Relaxed surfaces of Ga13N11O2 (I-4m2)

Miller indices refer to the conventional cell with roughly a = 3.2 Å, c = 59.3 Å. A slab's termination, or an adsorbate's site, needn't be the most stable one. Unless it was free, the lattice is the bulk crystal's, which may come from another functional.

A (001) slab (26 Ga, 22 N and 4 O atoms), relaxed in PBEsol with the first 38 atoms held:
52
Lattice="4.5308 0 0 0 4.5308 0 0 0 43.4988" pbc="T T F"
Ga 0 0 11.493
Ga 2.265 2.265 11.493
O 1.133 1.133 12.727
O 3.398 3.398 12.727
Ga 2.265 0 13.938
Ga 0 2.265 13.938
N 3.398 1.133 15.04
N 1.133 3.398 15.04
Ga 0 0 16.192
Ga 2.265 2.265 16.192
N 1.133 1.133 17.295
N 3.398 3.398 17.295
Ga 2.265 0 18.429
Ga 0 2.265 18.429
N 3.398 1.133 19.535
N 1.133 3.398 19.535
Ga 0 0 20.661
Ga 2.265 2.265 20.661
N 1.133 1.133 21.773
N 3.398 3.398 21.773
Ga 2.265 0 22.894
Ga 0 2.265 22.894
N 3.398 1.133 24.011
N 1.133 3.398 24.011
Ga 0 0 25.127
Ga 2.265 2.265 25.127
N 1.133 1.133 26.248
N 3.398 3.398 26.248
Ga 2.265 0 27.36
Ga 0 2.265 27.36
N 3.398 1.133 28.487
N 1.133 3.398 28.487
Ga 0 0 29.592
Ga 2.265 2.265 29.592
N 1.133 1.133 30.727
N 3.398 3.398 30.727
Ga 2.265 0 31.829
Ga 0 2.265 31.829
Ga 0 0 7.273
N 1.124 1.124 8.258
N 3.407 3.407 8.258
Ga 2.265 0 9.233
Ga 0 2.265 9.232
N 3.392 1.139 10.514
N 1.139 3.392 10.514
N 3.389 1.124 32.943
N 1.142 3.407 32.943
Ga 0 0 34.048
Ga 2.265 2.265 34.049
O 1.052 1.213 35.048
O 3.479 3.318 35.048
Ga 0 2.265 36.497

A (001) slab (26 Ga, 22 N and 4 O atoms), relaxed in PBEsol with the first 36 atoms held:
52
Lattice="3.2038 0 0 0 6.4076 0 0 0 42.2886" pbc="T T F"
Ga 0 0 11.462
Ga 0 3.204 11.462
N 1.602 0 12.567
N 1.602 3.204 12.567
Ga 1.602 1.602 13.694
Ga 1.602 4.806 13.694
N 0 1.602 14.806
N 0 4.806 14.806
Ga 0 0 15.927
Ga 0 3.204 15.927
N 1.602 0 17.043
N 1.602 3.204 17.043
Ga 1.602 1.602 18.159
Ga 1.602 4.806 18.159
N 0 1.602 19.281
N 0 4.806 19.281
Ga 0 0 20.392
Ga 0 3.204 20.392
N 1.602 0 21.519
N 1.602 3.204 21.519
Ga 1.602 1.602 22.625
Ga 1.602 4.806 22.625
N 0 1.602 23.759
N 0 4.806 23.759
Ga 0 0 24.861
Ga 0 3.204 24.861
N 1.602 0 26.014
N 1.602 3.204 26.014
Ga 1.602 1.602 27.116
Ga 1.602 4.806 27.116
O 0 1.602 28.326
O 0 4.806 28.326
Ga 0 0 29.561
Ga 0 3.204 29.561
N 1.602 0 30.681
N 1.602 3.204 30.681
Ga 0 3.489 6.964
Ga 0 6.123 6.964
N 1.602 0.004 8.122
N 1.602 3.2 8.122
Ga 1.602 1.602 9.212
Ga 1.602 4.806 9.252
N 0 1.602 10.352
N 0 4.806 10.362
Ga 1.602 1.602 31.928
Ga 1.602 4.806 31.928
N 0 1.602 32.904
N 0 4.806 32.904
Ga 0 0 34.153
Ga 0 3.204 34.153
O 1.602 0 34.961
O 1.602 3.204 34.961
